Relaxed structures from a DFT study of gaseous Si(O)Me2; name: dimethyloxosilicon

They can include metastable forms and fragments. An ion may have rearranged or come apart. Learned potentials proposed many of the starting structures.

The neutral form of Si(O)Me2 (2 C, 6 H, 1 O and 1 Si atoms, singlet), relaxed in ωB97X-D3(BJ):
10
pbc="F F F"
Si 0.072 -0.561 -0.588
O 0.198 -1.607 -1.682
C 0.596 -0.826 1.173
H 1.328 -0.07 1.471
H 1.03 -1.818 1.302
H -0.263 -0.722 1.843
C -0.632 1.137 -0.849
H -0.906 1.285 -1.893
H -1.518 1.28 -0.223
H 0.095 1.901 -0.555

The cation of Si(O)Me2 (2 C, 6 H, 1 O and 1 Si atoms, charge +1, doublet), relaxed in ωB97X-D3(BJ):
10
pbc="F F F"
Si -0.454 0.18 0.282
O -1.75 0.699 1.098
C 0.125 -1.488 0.728
H 1.122 -1.404 1.175
H 0.211 -2.092 -0.182
H -0.553 -1.971 1.434
C 0.214 1.352 -0.943
H 1.266 1.546 -0.71
H 0.165 0.889 -1.935
H -0.345 2.289 -0.945

The anion of Si(O)Me2 (2 C, 6 H, 1 O and 1 Si atoms, charge -1, doublet), relaxed in ωB97X-D3(BJ):
10
pbc="F F F"
Si -0.762 -0.63 -0.169
O -1.071 -1.379 -1.511
C 0.949 -1.016 0.616
H 1.061 -2.089 0.794
H 1.087 -0.487 1.566
H 1.745 -0.702 -0.075
C -0.757 1.288 -0.28
H -1.713 1.656 -0.663
H -0.571 1.75 0.696
H 0.033 1.609 -0.974
